Relaxed crystal structures

CrGeAsO6 (P42nm), relaxed in r2SCAN+U:
{"group": "P4_2nm", "cell": {"a": 4.425, "c": 8.67}, "sites": [["As", "2a", 0, 0, 0], ["Cr", "2a", 0, 0, 0.3336], ["Ge", "2a", 0, 0, 0.6652], ["O", "4c", 0.2975, 0.2975, 0.0052], ["O", "4c", 0.3139, 0.3139, 0.3365], ["O", "4c", 0.3054, 0.3054, 0.6571]]}

AlCrMoO6 (P42nm), relaxed in r2SCAN+U:
{"group": "P4_2nm", "cell": {"a": 4.533, "c": 8.722}, "sites": [["Mo", "2a", 0, 0, 0.003], ["Cr", "2a", 0, 0, 0.3362], ["Al", "2a", 0, 0, 0.666], ["O", "4c", 0.3031, 0.3031, 0.0062], ["O", "4c", 0.309, 0.309, 0.3335], ["O", "4c", 0.2975, 0.2975, 0.6599]]}

CrGeRuO6 (P42nm), relaxed in r2SCAN+U:
{"group": "P4_2nm", "cell": {"a": 4.512, "c": 8.808}, "sites": [["Ru", "2a", 0, 0, 0], ["Cr", "2a", 0, 0, 0.3301], ["Ge", "2a", 0, 0, 0.6627], ["O", "4c", 0.3086, 0.3086, 0.0015], ["O", "4c", 0.309, 0.309, 0.3268], ["O", "4c", 0.297, 0.297, 0.6631]]}

CrGeRuO6 (P42nm), relaxed in r2SCANh:
{"group": "P4_2nm", "cell": {"a": 4.495, "c": 8.781}, "sites": [["Ru", "2a", 0, 0, 0], ["Cr", "2a", 0, 0, 0.3304], ["Ge", "2a", 0, 0, 0.6628], ["O", "4c", 0.3081, 0.3081, 0.002], ["O", "4c", 0.3095, 0.3095, 0.3271], ["O", "4c", 0.2975, 0.2975, 0.6627]]}

CrGeMoO6 (P42nm), relaxed in r2SCAN+U:
{"group": "P4_2nm", "cell": {"a": 4.508, "c": 8.976}, "sites": [["Mo", "2a", 0, 0, 0], ["Cr", "2a", 0, 0, 0.332], ["Ge", "2a", 0, 0, 0.667], ["O", "4c", 0.3048, 0.3048, 1.0065], ["O", "4c", 0.3081, 0.3081, 0.3287], ["O", "4c", 0.2959, 0.2959, 0.6675]]}

ZnCrTeO6 (P42nm), relaxed in r2SCAN+U:
{"group": "P4_2nm", "cell": {"a": 4.564, "c": 9.058}, "sites": [["Te", "2a", 0, 0, 0], ["Cr", "2a", 0, 0, 0.3343], ["Zn", "2a", 0, 0, 0.6647], ["O", "4c", 0.297, 0.297, 0.9915], ["O", "4c", 0.2949, 0.2949, 0.342], ["O", "4c", 0.3135, 0.3135, 0.6675]]}

CrSnRuO6 (P42nm), relaxed in r2SCAN+U:
{"group": "P4_2nm", "cell": {"a": 4.614, "c": 9.217}, "sites": [["Ru", "2a", 0, 0, 0], ["Cr", "2a", 0, 0, 0.3356], ["Sn", "2a", 0, 0, 0.6663], ["O", "4c", 0.301, 0.301, 0.9954], ["O", "4c", 0.3026, 0.3026, 0.3416], ["O", "4c", 0.3143, 0.3143, 0.6662]]}

CrMoSiO6 (P42nm), relaxed in r2SCAN+U:
{"group": "P4_2nm", "cell": {"a": 4.44, "c": 8.721}, "sites": [["Mo", "2a", 0, 0, 0], ["Cr", "2a", 0, 0, 0.3297], ["Si", "2a", 0, 0, 0.6665], ["O", "4c", 0.3092, 0.3092, 0.0137], ["O", "4c", 0.3119, 0.3119, 0.321], ["O", "4c", 0.2841, 0.2841, 0.6674]]}
